Relaxed structures from a DFT study of these cases:
- HfCl4 adsorbed on a full inhibitor layer of butylphosphonic acid (bound by BuPO3H2 → PC4H10O3* + ½ H2; 5.4 per nm²) on bare Cu(111)
- the reaction [C4H10O3P]* + HfCl4 → Cl* + [C4H10O3P]HfCl3* at a full inhibitor layer of butylphosphonic acid (bound by BuPO3H2 → PC4H10O3* + ½ H2; 5.4 per nm²) on bare Cu(111)
- the reaction HfCl4 → HfCl3* + Cl* at a full inhibitor layer of butylphosphonic acid (bound by BuPO3H2 → PC4H10O3* + ½ H2; 5.4 per nm²) on bare Cu(111)
- HfCl4 adsorbed on a full inhibitor layer of butylphosphonic acid (bound by BuPO3H2 → PC4H10O3* + ½ H2; 5.4 per nm²), less one molecule per cell, on bare Cu(111)
- the reaction HfCl4 → HfCl3* + Cl* at a full inhibitor layer of butylphosphonic acid (bound by BuPO3H2 → PC4H10O3* + ½ H2; 5.4 per nm²), less one molecule per cell, on bare Cu(111)

They can include metastable forms and reference structures, such as a clean host or a free molecule. Learned potentials proposed many of the starting structures, and made any amorphous part.

A slab (C32Cl4Cu108H80HfO24P8), relaxed in r2SCAN+rVV10 with the first 54 atoms held:
257
Lattice="13.0813 0 0 -6.5407 11.3288 0 0 0 32.5" pbc="T T F"
Cu 2.907 0 6
Cu 7.267 0 6
Cu 11.628 0 6
Cu 0.727 1.259 6
Cu 5.087 1.259 6
Cu 9.448 1.259 6
Cu -1.454 2.518 6
Cu 2.907 2.518 6
Cu 7.267 2.518 6
Cu 0.727 3.776 6
Cu 5.087 3.776 6
Cu 9.448 3.776 6
Cu -1.454 5.035 6
Cu 2.907 5.035 6
Cu 7.267 5.035 6
Cu -3.634 6.294 6
Cu 0.727 6.294 6
Cu 5.087 6.294 6
Cu -1.454 7.553 6
Cu 2.907 7.553 6
Cu 7.267 7.553 6
Cu -3.634 8.811 6
Cu 0.727 8.811 6
Cu 5.087 8.811 6
Cu -5.814 10.07 6
Cu -1.453 10.07 6
Cu 2.907 10.07 6
Cu 1.454 0 8.056
Cu 5.814 0 8.056
Cu 10.174 0 8.056
Cu -0.727 1.259 8.056
Cu 3.634 1.259 8.056
Cu 7.994 1.259 8.056
Cu 1.454 2.518 8.056
Cu 5.814 2.518 8.056
Cu 10.174 2.518 8.056
Cu -0.727 3.776 8.056
Cu 3.634 3.776 8.056
Cu 7.994 3.776 8.056
Cu -2.907 5.035 8.056
Cu 1.454 5.035 8.056
Cu 5.814 5.035 8.056
Cu -0.727 6.294 8.056
Cu 3.634 6.294 8.056
Cu 7.994 6.294 8.056
Cu -2.907 7.553 8.056
Cu 1.454 7.553 8.056
Cu 5.814 7.553 8.056
Cu -5.087 8.811 8.056
Cu -0.727 8.811 8.056
Cu 3.634 8.811 8.056
Cu -2.907 10.07 8.056
Cu 1.454 10.07 8.056
Cu 5.814 10.07 8.056
Cu 4.35 0.009 10.136
Cu 2.191 1.238 10.093
Cu 10.876 1.239 10.089
Cu -0.018 2.497 10.075
Cu 4.363 2.495 10.087
Cu 8.726 2.508 10.141
Cu 2.167 3.758 10.093
Cu 6.549 3.768 10.124
Cu -0.005 5 10.122
Cu 4.352 5.032 10.091
Cu 8.716 5.005 10.086
Cu -2.182 6.255 10.086
Cu 6.524 6.285 10.112
Cu -0.001 7.522 10.075
Cu 8.712 7.563 10.087
Cu -2.205 8.811 10.081
Cu 2.167 8.763 10.087
Cu 4.361 10.036 10.082
Cu -0.008 10.067 10.07
Cu 2.163 11.316 10.073
Cu 6.529 11.286 10.075
Cu 6.532 1.262 10.151
Cu 10.901 3.758 10.157
Cu 2.164 6.275 10.161
Cu 4.331 7.521 10.162
Cu 6.517 8.801 10.155
Cu -4.385 10.058 10.171
Cu 0.734 1.196 12.011
Cu -3.604 6.31 12.024
Cu -1.467 7.538 12.029
Cu 0.687 8.795 12.045
Cu 2.887 10.01 12.016
Cu 9.427 1.179 12.135
Cu 11.624 2.447 12.134
Cu 2.9 2.464 12.086
Cu 0.726 3.663 12.127
Cu 5.106 3.767 12.058
Cu 2.888 5.019 12.12
Cu 7.286 5.026 12.129
Cu 7.272 7.574 12.112
Cu -1.449 10.067 12.076
Cu 0.733 11.3 12.124
Cu 5.043 11.263 12.057
Cu 2.907 0.003 12.182
Cu 5.132 1.239 12.241
Cu 7.284 2.54 12.18
Cu 9.504 3.743 12.204
Cu -1.458 5.012 12.207
Cu 0.696 6.237 12.164
Cu 5.092 6.246 12.183
Cu -3.604 8.807 12.197
Cu 5.039 8.769 12.18
Cu 2.827 7.513 12.288
Cu 7.236 10.049 12.259
O 3.642 3.547 13.672
O 8.278 6.128 13.698
O 11.797 0.906 13.796
O -0.33 5.659 13.921
O 0.234 9.245 13.901
O 2.791 0.042 14.135
O 8.741 0.454 14.074
O 7.711 2.757 14.087
O 4.516 8.596 14.084
O 0.658 3.346 14.154
O 10.039 4.422 14.248
O 5.252 6.169 14.217
O -3.069 8.932 14.192
O 5.15 1.644 14.317
O 1.989 7.471 14.336
O 6.816 10.308 14.301
P 4.421 2.883 14.83
P 9.215 5.592 14.8
H -2.968 7.628 14.846
P 12.607 0.18 14.88
P 8.399 1.697 14.923
P 0.344 4.663 14.873
H 5.381 4.847 14.93
P 5.159 7.52 14.94
P 1.148 8.607 14.937
H 6.751 8.931 14.936
H 2.22 10.488 14.942
H 5.029 0.278 15.006
H 0.622 2.05 14.958
H 9.947 3.148 15.02
H 1.864 6.194 14.966
P -3.152 10.26 14.969
O -2.904 6.712 15.305
O 6.604 8.01 15.343
O 5.406 3.949 15.413
O 1.664 5.289 15.432
O -1.72 10.716 15.442
O 0.502 1.22 15.528
O 9.714 2.302 15.539
O 2.096 9.697 15.556
H 2.64 1.744 15.878
H 4.318 10.281 15.886
H -1.422 3.592 15.967
H 7.566 4.359 15.955
H -0.522 7.297 15.964
H 6.761 0.426 16.061
C 3.349 2.504 16.207
C 8.241 5.169 16.235
C 5.014 11.04 16.247
C -0.675 4.31 16.304
H 3.425 6.638 16.257
C 0.149 8.082 16.325
H -4.895 9.344 16.265
H 10.973 0.614 16.45
C 7.433 1.23 16.364
H 2.793 3.43 16.383
H 7.625 6.061 16.392
C 4.281 7.273 16.487
H -0.481 8.958 16.516
C -4.035 9.968 16.502
H 6.81 2.102 16.587
H -1.212 5.228 16.56
H 3.879 8.247 16.781
H -4.424 10.938 16.826
H 0.667 2.884 17.221
H 4.597 1.124 17.315
H 9.628 3.945 17.349
H 5.489 5.682 17.322
H -2.768 8.383 17.265
H 6.228 9.622 17.348
H 1.469 6.767 17.422
H 2.316 11.285 17.373
C 4.067 2.067 17.486
C 0.056 3.738 17.52
C 9.02 4.838 17.507
C 5.735 10.584 17.516
C 8.208 0.801 17.61
C 5.081 6.65 17.63
C 0.88 7.67 17.6
C -3.233 9.307 17.624
H 9.708 5.658 17.748
H 4.823 2.811 17.765
H 6.525 11.299 17.771
H 0.736 4.486 17.942
H 5.937 7.289 17.879
H 1.587 8.457 17.891
H -2.418 9.968 17.941
H 8.854 1.618 17.95
H 11.401 2.618 18.092
H 2.282 1.216 18.323
H 0.026 10.957 18.343
H 7.338 3.845 18.403
H -0.843 6.685 18.427
H 3.951 9.793 18.419
H 8.139 8.323 18.463
C 3.086 1.89 18.641
C -0.946 3.277 18.573
H 3.369 5.797 18.606
C 7.248 0.399 18.726
C 8.076 4.609 18.681
C -0.094 7.422 18.745
C 4.776 10.461 18.695
C -4.139 8.987 18.809
H 10.857 0.109 18.885
H 2.604 2.851 18.853
H -1.51 4.14 18.945
H 7.507 5.526 18.86
C 4.206 6.457 18.865
H -0.65 8.344 18.946
H 6.618 1.257 18.983
H 3.757 7.419 19.14
H -4.632 9.908 19.142
H 0.219 1.642 19.407
H 4.212 0.382 19.72
C -0.311 2.538 19.739
H -2.94 7.402 19.679
H 9.33 3.251 19.822
H 5.329 4.877 19.843
H 5.895 8.966 19.799
H 1.993 10.314 19.753
C 3.735 1.348 19.906
H 1.11 5.995 19.853
C 8.792 4.194 19.958
C 0.589 6.943 20.018
C -3.414 8.34 19.98
C 5.45 9.951 19.96
C 1.412 11.214 19.973
C 4.959 5.883 20.056
H 0.427 3.176 20.242
H 4.504 2.031 20.278
H 9.523 4.948 20.261
H 5.823 6.503 20.314
H 6.25 10.625 20.278
H 8.644 0.633 20.373
H 1.331 7.668 20.363
H -2.629 8.995 20.368
H -1.065 2.228 20.464
H 3.001 1.212 20.703
H 8.09 4.062 20.785
H -0.131 6.792 20.825
H -4.1 8.121 20.8
H 4.741 9.868 20.786
H 0.698 10.966 20.761
H 4.32 5.826 20.938
Cl 2.332 4.129 22.149
Cl -1.451 4.447 22.573
Cl 0.277 1.035 22.931
Hf 0.455 3.316 23.215
Cl 0.738 3.696 25.462

A slab (C32Cl4Cu108H80HfO24P8), relaxed in r2SCAN+rVV10 with the first 54 atoms held:
257
Lattice="13.0813 0 0 -6.5407 11.3288 0 0 0 32.5" pbc="T T F"
Cu 2.907 0 6
Cu 7.267 0 6
Cu 11.628 0 6
Cu 0.727 1.259 6
Cu 5.087 1.259 6
Cu 9.448 1.259 6
Cu -1.454 2.518 6
Cu 2.907 2.518 6
Cu 7.267 2.518 6
Cu 0.727 3.776 6
Cu 5.087 3.776 6
Cu 9.448 3.776 6
Cu -1.454 5.035 6
Cu 2.907 5.035 6
Cu 7.267 5.035 6
Cu -3.634 6.294 6
Cu 0.727 6.294 6
Cu 5.087 6.294 6
Cu -1.454 7.553 6
Cu 2.907 7.553 6
Cu 7.267 7.553 6
Cu -3.634 8.811 6
Cu 0.727 8.811 6
Cu 5.087 8.811 6
Cu -5.814 10.07 6
Cu -1.453 10.07 6
Cu 2.907 10.07 6
Cu 1.454 0 8.056
Cu 5.814 0 8.056
Cu 10.174 0 8.056
Cu -0.727 1.259 8.056
Cu 3.634 1.259 8.056
Cu 7.994 1.259 8.056
Cu 1.454 2.518 8.056
Cu 5.814 2.518 8.056
Cu 10.174 2.518 8.056
Cu -0.727 3.776 8.056
Cu 3.634 3.776 8.056
Cu 7.994 3.776 8.056
Cu -2.907 5.035 8.056
Cu 1.454 5.035 8.056
Cu 5.814 5.035 8.056
Cu -0.727 6.294 8.056
Cu 3.634 6.294 8.056
Cu 7.994 6.294 8.056
Cu -2.907 7.553 8.056
Cu 1.454 7.553 8.056
Cu 5.814 7.553 8.056
Cu -5.087 8.811 8.056
Cu -0.727 8.811 8.056
Cu 3.634 8.811 8.056
Cu -2.907 10.07 8.056
Cu 1.454 10.07 8.056
Cu 5.814 10.07 8.056
Cu 4.349 0.007 10.143
Cu 2.191 1.237 10.091
Cu 10.875 1.241 10.085
Cu -0.019 2.498 10.074
Cu 4.363 2.494 10.086
Cu 8.724 2.513 10.139
Cu 2.167 3.758 10.092
Cu 6.546 3.77 10.122
Cu -0.003 5.002 10.121
Cu 4.35 5.031 10.091
Cu 8.716 5.008 10.086
Cu -2.18 6.259 10.089
Cu 6.524 6.286 10.111
Cu -0.002 7.522 10.075
Cu 8.711 7.565 10.089
Cu -2.204 8.814 10.089
Cu 2.167 8.765 10.089
Cu 4.36 10.036 10.081
Cu -0.006 10.073 10.076
Cu 2.162 11.318 10.074
Cu 6.527 11.286 10.074
Cu 6.531 1.261 10.154
Cu 10.901 3.761 10.156
Cu 2.165 6.276 10.165
Cu 4.331 7.52 10.158
Cu 6.516 8.8 10.157
Cu -4.386 10.056 10.172
Cu 0.731 1.193 12.007
Cu -3.603 6.312 12.025
Cu -1.466 7.541 12.037
Cu 0.696 8.799 12.043
Cu 2.886 10.013 12.018
Cu 9.426 1.192 12.125
Cu 11.623 2.445 12.134
Cu 2.895 2.459 12.08
Cu 0.724 3.658 12.124
Cu 5.1 3.762 12.057
Cu 2.884 5.015 12.124
Cu 7.281 5.025 12.125
Cu 7.268 7.573 12.115
Cu -1.445 10.072 12.088
Cu 0.739 11.308 12.144
Cu 5.037 11.267 12.053
Cu 5.125 1.239 12.245
Cu 7.279 2.548 12.172
Cu 9.506 3.748 12.207
Cu -1.454 5.014 12.198
Cu 0.699 6.236 12.168
Cu 5.088 6.241 12.179
Cu -3.607 8.807 12.204
Cu 5.035 8.766 12.177
Cu -3.639 11.326 12.185
Cu 2.827 7.513 12.293
Cu 7.223 10.049 12.261
O 3.601 3.544 13.675
O 8.247 6.114 13.687
O 11.716 0.888 13.809
O -0.374 5.615 13.918
O 0.115 9.131 13.891
O 2.724 0.032 14.136
O 8.607 0.422 14.05
O 7.625 2.744 14.095
O 4.459 8.556 14.071
O 0.627 3.308 14.15
O 5.228 6.142 14.215
O -3.186 8.907 14.219
O 5.087 1.626 14.323
O 9.976 4.377 14.251
O 1.926 7.424 14.348
O 6.747 10.294 14.299
P 4.365 2.868 14.835
P 9.171 5.563 14.794
P 12.53 0.157 14.886
P 8.3 1.666 14.916
P 0.292 4.617 14.873
H 5.341 4.82 14.939
P 5.114 7.492 14.935
H -3.031 7.601 14.857
P 1.056 8.543 14.935
H 6.695 8.92 14.933
H 2.089 10.455 14.914
H 4.962 0.251 14.997
H 0.564 2.014 14.965
H 9.872 3.093 15.012
H 1.802 6.154 14.983
P -3.23 10.247 14.975
O -2.929 6.673 15.285
O 6.552 7.999 15.343
O 5.349 3.928 15.431
O -1.781 10.681 15.42
O 0.422 1.195 15.545
O 9.634 2.242 15.519
O 1.597 5.252 15.455
O 1.98 9.666 15.532
H 2.567 1.741 15.872
H -1.468 3.51 15.946
H 7.498 4.36 15.941
H 4.232 10.256 15.876
H -0.591 7.225 15.987
H 6.666 0.406 16.073
C 3.284 2.491 16.207
C 8.186 5.158 16.226
H 3.373 6.611 16.239
C 4.935 11.005 16.247
C -0.742 4.247 16.291
C 0.072 8.022 16.335
H -4.999 9.427 16.296
C 7.347 1.204 16.368
H 2.738 3.422 16.387
H 7.587 6.06 16.387
H 10.898 0.581 16.458
H -1.302 5.154 16.533
C 4.229 7.241 16.477
H -0.568 8.892 16.519
C -4.099 9.996 16.523
H 6.733 2.081 16.597
H 3.828 8.215 16.774
H -4.424 10.983 16.864
H 0.617 2.856 17.235
H -2.895 8.339 17.238
H 4.503 1.085 17.315
H 9.56 3.908 17.329
H 5.43 5.644 17.306
H 6.125 9.563 17.342
H 1.421 6.742 17.436
H 2.23 11.249 17.363
C 3.996 2.04 17.485
C -0.016 3.698 17.52
C 8.958 4.803 17.496
C 5.648 10.532 17.515
C 8.13 0.77 17.606
C 5.021 6.609 17.621
C 0.814 7.633 17.611
C -3.314 9.277 17.621
H 4.77 2.766 17.759
H 9.651 5.614 17.75
H 6.45 11.233 17.773
H 8.785 1.581 17.941
H 0.643 4.464 17.945
H 5.874 7.245 17.883
H 1.503 8.436 17.898
H -2.466 9.894 17.938
H 11.338 2.556 18.076
H 2.189 1.243 18.331
H 7.269 3.805 18.372
H -0.89 6.617 18.438
H 3.853 9.765 18.415
H -0.05 10.931 18.353
H 8.033 8.346 18.466
C 3.016 1.891 18.645
C -1.022 3.224 18.564
H 3.297 5.751 18.569
C 7.175 0.375 18.729
C 8.006 4.565 18.662
C 4.688 10.42 18.693
H 7.436 5.481 18.845
C 4.135 6.403 18.846
C -0.157 7.369 18.757
C -4.218 8.974 18.812
H 10.783 0.073 18.887
H 2.565 2.867 18.861
H -1.599 4.08 18.93
H 6.545 1.235 18.983
H -0.73 8.281 18.955
H 3.689 7.362 19.132
H -4.673 9.907 19.164
H 0.149 1.599 19.409
H -3.058 7.339 19.641
H 4.104 0.348 19.714
C -0.388 2.493 19.736
H 9.257 3.201 19.799
H 5.244 4.802 19.806
H 5.786 8.905 19.792
H 1.921 10.296 19.762
C 3.656 1.327 19.905
C 8.712 4.138 19.941
H 1.073 5.967 19.869
C 4.874 5.805 20.034
C 0.534 6.905 20.031
C -3.503 8.283 19.964
C 5.355 9.896 19.956
C 1.342 11.198 19.977
H 0.343 3.137 20.241
H 4.446 1.986 20.277
H 9.434 4.893 20.261
H 5.736 6.418 20.313
H 6.165 10.557 20.276
H 8.574 0.619 20.37
H 1.263 7.645 20.375
H -2.697 8.908 20.361
H -1.145 2.18 20.457
H 2.921 1.209 20.705
H 8.002 3.992 20.759
H -0.184 6.742 20.837
H -4.19 8.066 20.785
H 4.645 9.82 20.782
H 0.629 10.956 20.768
H 4.225 5.733 20.907
Cl 2.23 4.082 22.189
Cl -1.558 4.41 22.555
Cl 0.155 0.995 22.941
Hf 0.335 3.276 23.227
Cl 0.585 3.659 25.478

A slab (C32Cu108H80O24P8), relaxed in r2SCAN+rVV10 with the first 54 atoms held:
252
Lattice="13.0813 0 0 -6.5407 11.3288 0 0 0 27.5" pbc="T T F"
Cu 2.907 0 6
Cu 7.267 0 6
Cu 11.628 0 6
Cu 0.727 1.259 6
Cu 5.087 1.259 6
Cu 9.448 1.259 6
Cu -1.454 2.518 6
Cu 2.907 2.518 6
Cu 7.267 2.518 6
Cu 0.727 3.776 6
Cu 5.087 3.776 6
Cu 9.448 3.776 6
Cu -1.454 5.035 6
Cu 2.907 5.035 6
Cu 7.267 5.035 6
Cu -3.634 6.294 6
Cu 0.727 6.294 6
Cu 5.087 6.294 6
Cu -1.454 7.553 6
Cu 2.907 7.553 6
Cu 7.267 7.553 6
Cu -3.634 8.811 6
Cu 0.727 8.811 6
Cu 5.087 8.811 6
Cu -5.814 10.07 6
Cu -1.453 10.07 6
Cu 2.907 10.07 6
Cu 1.454 0 8.055
Cu 5.814 0 8.055
Cu 10.174 0 8.055
Cu -0.727 1.259 8.055
Cu 3.634 1.259 8.055
Cu 7.994 1.259 8.055
Cu 1.454 2.518 8.055
Cu 5.814 2.518 8.055
Cu 10.174 2.518 8.055
Cu -0.727 3.776 8.055
Cu 3.634 3.776 8.055
Cu 7.994 3.776 8.055
Cu -2.907 5.035 8.055
Cu 1.454 5.035 8.055
Cu 5.814 5.035 8.055
Cu -0.727 6.294 8.055
Cu 3.634 6.294 8.055
Cu 7.994 6.294 8.055
Cu -2.907 7.553 8.055
Cu 1.454 7.553 8.055
Cu 5.814 7.553 8.055
Cu -5.087 8.811 8.055
Cu -0.727 8.811 8.055
Cu 3.634 8.811 8.055
Cu -2.907 10.07 8.055
Cu 1.454 10.07 8.055
Cu 5.814 10.07 8.055
Cu 4.35 0.01 10.134
Cu 2.189 1.24 10.095
Cu 10.878 1.239 10.092
Cu 6.534 1.264 10.145
Cu -0.017 2.498 10.078
Cu 4.364 2.497 10.085
Cu 8.729 2.506 10.142
Cu 2.167 3.76 10.092
Cu 6.552 3.768 10.125
Cu -0.007 4.999 10.124
Cu 4.353 5.035 10.091
Cu 8.716 5.004 10.087
Cu -2.183 6.252 10.085
Cu 6.525 6.285 10.114
Cu -0.001 7.521 10.073
Cu 8.712 7.563 10.089
Cu -2.207 8.81 10.079
Cu 2.168 8.765 10.082
Cu 4.363 10.037 10.083
Cu -0.011 10.066 10.063
Cu 2.164 11.317 10.071
Cu 6.53 11.288 10.076
Cu 10.902 3.757 10.162
Cu 2.164 6.276 10.158
Cu 4.333 7.523 10.162
Cu 6.519 8.802 10.157
Cu -4.384 10.059 10.17
Cu 0.733 1.198 12.018
Cu -3.605 6.309 12.026
Cu -1.47 7.536 12.025
Cu 0.681 8.789 12.037
Cu 2.887 10.009 12.013
Cu 9.428 1.167 12.141
Cu 11.623 2.449 12.139
Cu 2.902 2.467 12.085
Cu 0.728 3.666 12.13
Cu 5.112 3.771 12.053
Cu 2.889 5.022 12.117
Cu 7.289 5.024 12.133
Cu 7.273 7.573 12.114
Cu -1.454 10.061 12.071
Cu 0.726 11.291 12.108
Cu 5.047 11.26 12.062
Cu 2.909 0.007 12.179
Cu 5.135 1.237 12.231
Cu 7.286 2.529 12.181
Cu 9.501 3.739 12.209
Cu -1.459 5.01 12.216
Cu 0.692 6.239 12.162
Cu 5.093 6.252 12.187
Cu -3.605 8.809 12.2
Cu 5.04 8.772 12.182
Cu 2.826 7.515 12.276
Cu 7.241 10.048 12.26
O 3.669 3.551 13.662
O 8.288 6.126 13.707
O 11.868 0.929 13.786
O -0.309 5.679 13.929
O 0.311 9.352 13.887
O 2.823 0.078 14.134
O 8.867 0.475 14.098
O 7.785 2.754 14.072
O 4.554 8.634 14.098
O 0.688 3.369 14.162
O 5.255 6.197 14.224
O -3.067 8.96 14.197
O 5.191 1.654 14.304
O 10.083 4.455 14.26
O 2.004 7.515 14.308
O 6.861 10.323 14.315
P 4.467 2.895 14.812
P 9.238 5.61 14.81
P 12.659 0.202 14.884
P 8.481 1.713 14.929
P 0.379 4.688 14.876
H 5.411 4.871 14.908
H 1.891 6.227 14.944
P 5.184 7.548 14.948
H -2.969 7.661 14.851
P 1.192 8.664 14.923
H 6.793 8.937 14.947
H 5.066 0.29 14.996
H 0.665 2.075 14.968
H 9.999 3.197 15.042
P -3.132 10.292 14.969
H 2.311 10.511 14.96
O -2.901 6.746 15.315
O 5.467 3.961 15.368
O 1.707 5.323 15.412
O 6.637 8.016 15.351
O -1.693 10.732 15.436
O 0.552 1.243 15.537
O 9.768 2.351 15.567
O 2.159 9.719 15.569
H 2.677 1.79 15.882
H -0.507 7.362 15.916
H 4.35 10.325 15.882
H 6.829 0.43 16.027
H -1.362 3.613 16.019
H 7.615 4.344 15.964
C 3.405 2.536 16.201
C 8.27 5.17 16.245
H 3.398 6.76 16.237
C 5.054 11.075 16.247
C 7.49 1.236 16.349
C -0.617 4.346 16.329
C 0.166 8.139 16.291
H -4.888 9.421 16.28
H 2.868 3.472 16.383
H 7.632 6.047 16.396
H 11.026 0.657 16.453
C 4.302 7.311 16.492
H -0.457 9.019 16.482
C -4.008 10.018 16.51
H 6.856 2.102 16.562
H -1.159 5.264 16.573
H 3.979 8.299 16.832
H -4.366 10.997 16.842
H 5.455 5.627 17.222
H -2.763 8.403 17.246
H 4.63 1.127 17.297
H 0.714 2.926 17.269
H 6.247 9.635 17.342
H 9.7 3.999 17.363
H 1.454 6.797 17.392
H 2.364 11.298 17.377
C 4.131 2.086 17.472
C 0.138 3.812 17.547
C 9.05 4.862 17.521
C 5.762 10.6 17.518
C 8.244 0.807 17.606
C 5.049 6.57 17.601
C 0.883 7.711 17.569
C -3.212 9.33 17.619
H 4.913 2.809 17.731
H 9.698 5.709 17.777
H -6.526 11.306 17.79
H 0.855 4.559 17.905
H 5.903 7.168 17.942
H 1.604 8.483 17.864
H -2.386 9.974 17.941
H 8.879 1.627 17.961
H 2.331 1.303 18.345
H -1.575 2.74 18.26
H 0.053 10.953 18.299
H 7.401 3.787 18.379
H 3.276 5.671 18.394
H -0.862 6.759 18.385
H 3.954 9.827 18.391
H 8.151 8.358 18.45
C 3.165 1.951 18.643
C 7.268 0.392 18.701
C -0.832 3.439 18.664
C 8.104 4.575 18.682
C -0.102 7.481 18.709
C 4.792 10.47 18.688
C 4.114 6.273 18.769
C -4.12 9.008 18.802
H 10.893 0.122 18.9
H 2.72 2.93 18.855
H 7.495 5.463 18.873
H -0.641 8.413 18.908
H 6.631 1.246 18.957
H -1.391 4.331 18.968
H 3.674 7.211 19.128
H -4.602 9.932 19.144
H 0.347 1.883 19.608
H 5.203 4.587 19.59
H 4.242 0.406 19.721
H -2.937 7.403 19.655
H 1.998 10.3 19.736
H 9.405 3.246 19.799
H 1.086 6.044 19.818
H 5.865 8.92 19.762
C 3.817 1.397 19.902
C -0.157 2.816 19.876
C 4.786 5.542 19.922
C 5.444 9.913 19.944
C 8.821 4.157 19.957
C 0.565 6.99 19.986
C -3.4 8.343 19.965
C 1.41 11.195 19.955
H 4.627 2.046 20.245
H 0.595 3.486 20.302
H 9.512 4.935 20.294
H 5.605 6.131 20.342
H 1.303 7.712 20.345
H 6.258 10.558 20.284
H 8.632 0.611 20.376
H -2.608 8.985 20.36
H 3.095 1.308 20.717
H -0.883 2.589 20.661
H 4.077 5.336 20.727
H 0.682 10.935 20.727
H 8.115 3.965 20.767
H -0.165 6.833 20.783
H -4.088 8.122 20.784
H 4.725 9.826 20.762
